Relaxed structures: R-3 Ba2BiSbO6(01-12) on C2/m Ga2O3(100)

1 cell of Ba2BiSbO6(01-12) on 2 of Ga2O3(100), with [01-1-1] along [001]; the film is strained by +0.2% and −3.5% in the plane and +1.3% along its normal. The learned potential PET-MAD placed the film on the substrate, for up to three pairs of terminations. DFT then relaxed up to 6 Å on each side of the interface, with the rest of the substrate held and the rest of the film rigid, and the same atoms of each slab alone.

The interface (10 Ba, 5 Bi, 32 Ga, 78 O and 5 Sb atoms), relaxed in r2SCAN+rVV10:
130
Lattice="0 5.807 0 -6.0793 0 0 0 0 60.48" pbc="T T F"
O -4.562 1.219 7.86
O -1.522 1.219 7.86
O -4.56 4.522 7.879
O -1.52 4.522 7.879
Ga -3.042 5.777 8.137
Ga -0.002 5.777 8.137
Ga -4.56 2.866 8.738
Ga -1.52 2.866 8.738
O -3.04 2.854 9.8
O 0 2.854 9.8
O -3.04 5.8 10.028
O 0 5.8 10.028
Ga -4.559 5.769 11.043
Ga -1.52 5.769 11.043
Ga -3.042 2.958 11.749
Ga -0.002 2.958 11.749
O -4.561 4.153 11.884
O -1.522 4.153 11.884
O -4.561 1.573 11.953
O -1.521 1.573 11.953
O -3.04 2.749 13.772
O 0 2.749 13.772
O -3.04 0.141 13.86
O 0 0.141 13.86
Ga -4.559 1.353 13.94
Ga -1.52 1.353 13.94
Ga -3.04 4.341 14.748
Ga 0 4.341 14.748
O -4.559 4.299 15.787
O -1.52 4.299 15.787
O -4.559 1.485 15.87
O -1.52 1.485 15.87
Ga -3.04 1.442 16.909
Ga 0 1.442 16.909
Ga -4.559 4.431 17.717
Ga -1.52 4.431 17.717
O -3.04 5.643 17.797
O 0 5.643 17.797
O -3.04 3.035 17.885
O 0 3.035 17.885
O -4.559 4.206 19.714
O -1.52 4.206 19.714
O -4.559 1.599 19.802
O -1.52 1.599 19.802
Ga -3.04 2.811 19.882
Ga 0 2.811 19.882
Ga -4.559 5.799 20.689
Ga -1.52 5.799 20.689
O -3.04 5.756 21.728
O 0 5.756 21.728
O -3.04 2.943 21.812
O 0 2.943 21.812
Ga -4.559 2.9 22.851
Ga -1.52 2.9 22.851
Ga -3.04 0.081 23.658
Ga 0 0.081 23.658
O -4.559 1.293 23.738
O -1.52 1.293 23.738
O -4.559 4.492 23.826
O -1.52 4.492 23.826
O -3.028 3.047 25.738
O -0.011 3.046 25.735
O -3.029 5.663 25.655
O -0.009 5.663 25.655
Ga -4.56 4.244 25.792
Ga -1.518 4.264 25.816
Ga -3.003 1.445 26.64
Ga -0.035 1.445 26.64
O -4.559 1.426 27.616
O -1.519 1.425 27.73
O -4.564 4.382 27.699
O -1.519 4.373 27.757
Ga -3.069 4.356 28.737
Ga -6.053 4.356 28.75
Ga -4.561 1.444 29.499
O -6.036 2.771 29.737
O -3.085 2.774 29.739
O -6.036 0.123 29.759
O -3.083 0.12 29.759
Ga -1.518 1.447 29.785
O -1.484 1.473 31.677
Ba -1.599 4.351 31.767
Bi -4.706 4.344 33.528
O -3.066 0.029 33.552
Sb -1.681 1.444 33.62
O -3.008 2.913 33.602
O -0.336 0.002 33.847
O -0.295 2.839 33.881
O -1.931 1.409 35.61
Ba -4.73 1.451 35.627
O -4.528 4.35 35.704
Ba -1.718 4.353 35.695
O -0.249 3.146 37.601
O -5.929 0.081 37.673
Bi -1.705 1.412 37.818
Sb -4.746 4.316 37.817
O -3.557 2.749 37.962
O -3.16 5.484 38.035
O -5.007 4.291 39.817
Ba -4.756 1.378 39.966
Ba -1.694 4.302 39.998
O -1.444 1.39 40.146
O -3.289 0.193 41.928
O -2.889 2.934 42.001
Sb -1.706 1.363 42.145
Bi -4.745 4.266 42.145
O -0.518 5.602 42.289
O -0.121 2.53 42.363
O -1.967 1.337 44.144
Ba -4.734 1.349 44.325
Ba -1.717 4.232 44.294
O -4.484 4.243 44.473
O -0.249 3.046 46.255
O -5.929 5.788 46.328
Bi -1.705 1.312 46.473
Sb -4.746 4.216 46.472
O -3.557 2.649 46.617
O -3.16 5.384 46.69
O -4.992 4.177 48.554
Ba -1.681 4.176 48.585
Ba -4.758 1.272 48.66
O -1.454 1.314 48.701
O -3.079 2.734 50.412
O -3.109 5.666 50.377
Sb -1.735 1.28 50.71
Bi -4.77 4.183 50.73
O -0.392 5.601 50.702
O -0.351 2.726 50.754
Ba -1.804 4.194 52.475
O -1.926 1.242 52.62

The strained slab of R-3 Ba2BiSbO6(01-12) alone (10 Ba, 5 Bi, 30 O and 5 Sb atoms), relaxed in r2SCAN+rVV10:
50
Lattice="0 5.807 0 -6.0793 0 0 0 0 34.56" pbc="T T F"
O -1.492 1.549 6.819
Ba -1.607 4.303 6.96
Sb -1.67 1.438 8.726
Bi -4.712 4.334 8.687
O -3.053 5.801 8.658
O -3.007 2.931 8.767
O -0.327 5.784 8.978
O -0.286 2.855 9.062
O -1.931 1.383 10.728
Ba -4.724 1.446 10.766
Ba -1.72 4.353 10.841
O -4.52 4.36 10.851
O -0.248 3.145 12.735
O -5.928 0.08 12.807
Bi -1.704 1.411 12.952
Sb -4.744 4.315 12.951
O -3.556 2.747 13.096
O -3.159 5.482 13.169
O -5.005 4.29 14.951
Ba -4.755 1.377 15.1
Ba -1.693 4.301 15.132
O -1.443 1.388 15.28
O -3.287 0.192 17.062
O -2.888 2.933 17.135
Sb -1.705 1.362 17.279
Bi -4.743 4.265 17.279
O -0.516 5.601 17.423
O -0.119 2.529 17.497
O -1.966 1.336 19.278
Ba -1.715 4.231 19.428
Ba -4.732 1.347 19.459
O -4.482 4.242 19.607
O -0.248 3.045 21.389
O -5.928 5.787 21.462
Bi -1.704 1.311 21.607
Sb -4.744 4.215 21.606
O -3.556 2.647 21.751
O -3.159 5.383 21.824
O -4.99 4.175 23.688
Ba -1.68 4.174 23.719
Ba -4.757 1.271 23.794
O -1.452 1.313 23.835
O -3.078 2.733 25.546
O -3.108 5.665 25.511
Sb -1.734 1.278 25.844
O -0.391 5.6 25.836
O -0.35 2.725 25.888
Bi -4.768 4.182 25.864
Ba -1.803 4.192 27.609
O -1.925 1.241 27.754

The interface (10 Ba, 5 Bi, 32 Ga, 78 O and 5 Sb atoms), relaxed in r2SCAN+rVV10:
130
Lattice="0 5.807 0 -6.0793 0 0 0 0 60.48" pbc="T T F"
O -4.562 1.219 7.761
O -1.522 1.219 7.761
O -4.56 4.522 7.78
O -1.52 4.522 7.78
Ga -3.042 5.777 8.038
Ga -0.002 5.777 8.038
Ga -4.56 2.866 8.639
Ga -1.52 2.866 8.639
O -3.04 2.854 9.701
O 0 2.854 9.701
O -3.04 5.8 9.929
O 0 5.8 9.929
Ga -4.559 5.769 10.944
Ga -1.52 5.769 10.944
Ga -3.042 2.958 11.65
Ga -0.002 2.958 11.65
O -4.561 4.153 11.785
O -1.522 4.153 11.785
O -4.561 1.573 11.854
O -1.521 1.573 11.854
O -3.04 2.749 13.673
O 0 2.749 13.673
O -3.04 0.141 13.761
O 0 0.141 13.761
Ga -4.559 1.353 13.841
Ga -1.52 1.353 13.841
Ga -3.04 4.341 14.649
Ga 0 4.341 14.649
O -4.559 4.299 15.688
O -1.52 4.299 15.688
O -4.559 1.485 15.771
O -1.52 1.485 15.771
Ga -3.04 1.442 16.81
Ga 0 1.442 16.81
Ga -4.559 4.431 17.618
Ga -1.52 4.431 17.618
O -3.04 5.643 17.698
O 0 5.643 17.698
O -3.04 3.035 17.786
O 0 3.035 17.786
O -4.559 4.206 19.615
O -1.52 4.206 19.615
O -4.559 1.599 19.703
O -1.52 1.599 19.703
Ga -3.04 2.811 19.783
Ga 0 2.811 19.783
Ga -4.559 5.799 20.59
Ga -1.52 5.799 20.59
O -3.04 5.756 21.629
O 0 5.756 21.629
O -3.04 2.943 21.713
O 0 2.943 21.713
Ga -4.559 2.9 22.752
Ga -1.52 2.9 22.752
Ga -3.04 0.081 23.559
Ga 0 0.081 23.559
O -4.559 1.293 23.639
O -1.52 1.293 23.639
O -4.559 4.492 23.727
O -1.52 4.492 23.727
O -3.021 5.66 25.549
O -3.021 3.084 25.617
O -0.019 3.083 25.625
O -0.019 5.66 25.551
Ga -4.559 4.264 25.734
Ga -1.52 4.291 25.739
Ga -2.955 1.468 26.46
Ga -0.087 1.466 26.468
O -4.558 1.424 27.33
O -1.524 1.435 27.607
O -4.555 4.358 27.677
O -1.522 4.379 27.714
Ga -6.073 4.361 28.741
Ga -3.044 4.369 28.753
Ga -4.547 1.496 29.12
O -5.99 0.189 29.641
O -3.138 0.193 29.665
O -6.003 2.725 29.654
O -3.107 2.729 29.658
Ga -1.535 1.439 29.803
O -1.417 1.331 31.734
Ba -4.77 1.179 31.98
Sb -1.662 1.218 33.677
Bi -4.692 4.093 33.659
O -3.13 5.69 33.655
O -3.106 2.565 33.763
O -0.208 5.675 33.883
O -0.183 2.527 34.001
O -1.849 1.137 35.696
Ba -1.669 4.12 35.687
Ba -4.684 1.209 35.827
O -4.505 4.128 35.815
O -0.229 2.909 37.701
O -5.91 5.651 37.773
Bi -1.685 1.176 37.918
Sb -4.726 4.08 37.917
O -3.538 2.512 38.062
O -3.141 5.247 38.135
O -4.987 4.054 39.917
Ba -4.737 1.142 40.066
Ba -1.675 4.065 40.098
O -1.424 1.153 40.246
O -3.269 5.763 42.028
O -2.87 2.698 42.101
Sb -1.686 1.126 42.245
Bi -4.725 4.029 42.245
O -0.498 5.365 42.389
O -0.101 2.293 42.463
O -1.948 1.101 44.244
Ba -4.714 1.112 44.425
Ba -1.697 3.995 44.394
O -4.464 4.006 44.573
O -0.229 2.81 46.355
O -5.91 5.551 46.428
Bi -1.685 1.076 46.572
Sb -4.726 3.98 46.572
O -3.538 2.412 46.717
O -3.141 5.147 46.79
Ba -4.769 1.037 48.674
O -4.993 3.941 48.652
O -1.452 1.082 48.811
Ba -1.69 3.951 48.793
O -3.162 2.403 50.499
O -3.2 5.542 50.477
Sb -1.697 1.046 50.826
Bi -4.735 3.945 50.816
O -0.251 5.483 50.832
O -0.173 2.341 50.869
Ba -4.57 1.022 52.574
O -2.07 1.039 52.711

The strained slab of R-3 Ba2BiSbO6(01-12) alone (10 Ba, 5 Bi, 30 O and 5 Sb atoms), relaxed in r2SCAN+rVV10:
50
Lattice="0 5.807 0 -6.0793 0 0 0 0 34.56" pbc="T T F"
O -1.28 1.164 6.832
Ba -4.861 1.168 6.964
Sb -1.671 1.152 8.709
O -3.123 2.519 8.69
Bi -4.722 4.058 8.71
O -3.194 5.662 8.653
O -0.204 5.602 9.035
O -0.168 2.467 9.062
O -1.912 1.116 10.719
Ba -1.685 4.056 10.731
Ba -4.682 1.161 10.859
O -4.475 4.062 10.858
O -0.23 2.859 12.736
O -5.91 5.6 12.809
Bi -1.686 1.125 12.953
Sb -4.726 4.029 12.953
O -3.538 2.461 13.098
O -3.141 5.196 13.171
O -4.988 4.003 14.953
Ba -4.737 1.091 15.102
Ba -1.675 4.014 15.133
O -1.425 1.102 15.282
O -2.87 2.647 17.137
O -3.27 5.712 17.064
Sb -1.687 1.075 17.28
Bi -4.726 3.978 17.281
O -0.498 5.315 17.425
O -0.102 2.243 17.498
O -1.948 1.05 19.28
Ba -1.697 3.945 19.429
Ba -4.715 1.061 19.461
O -4.465 3.956 19.609
O -0.23 2.759 21.391
O -5.91 5.5 21.464
Bi -1.686 1.025 21.608
Sb -4.726 3.929 21.608
O -3.538 2.361 21.753
O -3.141 5.096 21.826
Ba -4.77 0.987 23.709
O -4.994 3.891 23.687
O -1.452 1.031 23.847
Ba -1.69 3.9 23.829
O -3.163 2.353 25.535
O -3.2 5.491 25.512
Sb -1.697 0.996 25.861
O -0.173 2.29 25.905
Bi -4.735 3.894 25.852
O -0.251 5.433 25.868
Ba -4.57 0.972 27.61
O -2.07 0.989 27.747
